Relaxed crystal structures

Cl2O4 (P21/m), relaxed in r2SCAN+D4:
{"group": "P2_1/m", "cell": {"a": 6.667, "b": 7.109, "c": 4.667, "beta": 115.66}, "sites": [["Cl", "2e", 0.7295, 0.25, 0.6834], ["Cl", "2e", 0.1969, 0.25, 0.9317], ["O", "2e", 0.9791, 0.25, 0.023], ["O", "2e", 0.5872, 0.25, 0.8365], ["O", "4f", 0.7306, 0.0828, 0.5201]]}

NOCl3 (P21/m), relaxed in r2SCAN+D4:
{"group": "P2_1/m", "cell": {"a": 13.638, "b": 4.763, "c": 3.958, "beta": 96.97}, "sites": [["Cl", "2e", 0.9226, 0.25, 0.7215], ["Cl", "2e", 0.718, 0.25, 0.4393], ["Cl", "2e", 0.5777, 0.25, 0.2074], ["N", "2e", 0.089, 0.25, 0.984], ["O", "2e", 0.1427, 0.25, 0.797]]}

SeO3Cl2 (Cm), relaxed in r2SCAN+D4:
{"group": "Cm", "cell": {"a": 10.757, "b": 7.999, "c": 4.497, "beta": 133.37}, "sites": [["Se", "2a", 0, 0, 0], ["O", "2a", 0.879, 0, 1.0912], ["O", "4b", 0.1378, 0.1731, 0.3452], ["Cl", "4b", 0.2393, 0.2666, 0.2211]]}

HClO (Cc), relaxed in r2SCAN+D4:
{"group": "Cc", "cell": {"a": 8.245, "b": 7.362, "c": 4.429, "beta": 120.95}, "sites": [["O", "4a", 0, 0.0933, 0], ["H", "4a", -0.0004, 0.024, 0.1945], ["Cl", "4a", 0.2034, 0.2195, 0.2109]]}

(HClO)(Cl2O) (P21), relaxed in r2SCAN+D4:
{"group": "P2_1", "cell": {"a": 7.069, "b": 4.412, "c": 8.914, "beta": 110.18}, "sites": [["O", "2a", 0.0347, 0.1071, 0.081], ["H", "2a", 0.0187, 0.3099, 0.027], ["Cl", "2a", 0.2859, 0.0778, 0.1905], ["O", "2a", 0.6526, 0, 0.358], ["Cl", "2a", 0.8043, 0.0686, 0.2472], ["Cl", "2a", 0.7087, 0.2303, 0.5226]]}

(HClO)(BrClO) (P21), relaxed in r2SCAN+D4:
{"group": "P2_1", "cell": {"a": 7.009, "b": 4.374, "c": 9.247, "beta": 111.41}, "sites": [["O", "2a", 0.0308, 0.1071, 0.0802], ["H", "2a", 0.0155, 0.3111, 0.0272], ["Cl", "2a", 0.2901, 0.079, 0.1941], ["O", "2a", 0.6406, 0.0038, 0.3492], ["Br", "2a", 0.8071, 0.0714, 0.2304], ["Cl", "2a", 0.7083, 0.227, 0.5101]]}

(HClO)(BrClO) (P21), relaxed in r2SCAN+D4:
{"group": "P2_1", "cell": {"a": 7.127, "b": 4.567, "c": 8.879, "beta": 110.16}, "sites": [["O", "2a", 0.0367, 0.1071, 0.0751], ["H", "2a", 0.0202, 0.3074, 0.0267], ["Cl", "2a", 0.2849, 0.0795, 0.188], ["O", "2a", 0.6466, 0.0117, 0.3514], ["Cl", "2a", 0.7926, 0.075, 0.2387], ["Br", "2a", 0.7111, 0.2528, 0.5353]]}

(HClO)(IClO) (P21), relaxed in r2SCAN+D4:
{"group": "P2_1", "cell": {"a": 6.872, "b": 4.489, "c": 9.738, "beta": 109.03}, "sites": [["O", "2a", 0.0225, 0.1071, 0.0706], ["H", "2a", 0.0141, 0.3083, 0.0244], ["Cl", "2a", 0.2697, 0.0825, 0.188], ["O", "2a", 0.6402, 0.0219, 0.3429], ["Cl", "2a", 0.7758, 0.079, 0.2269], ["I", "2a", 0.7451, 0.2606, 0.5326]]}
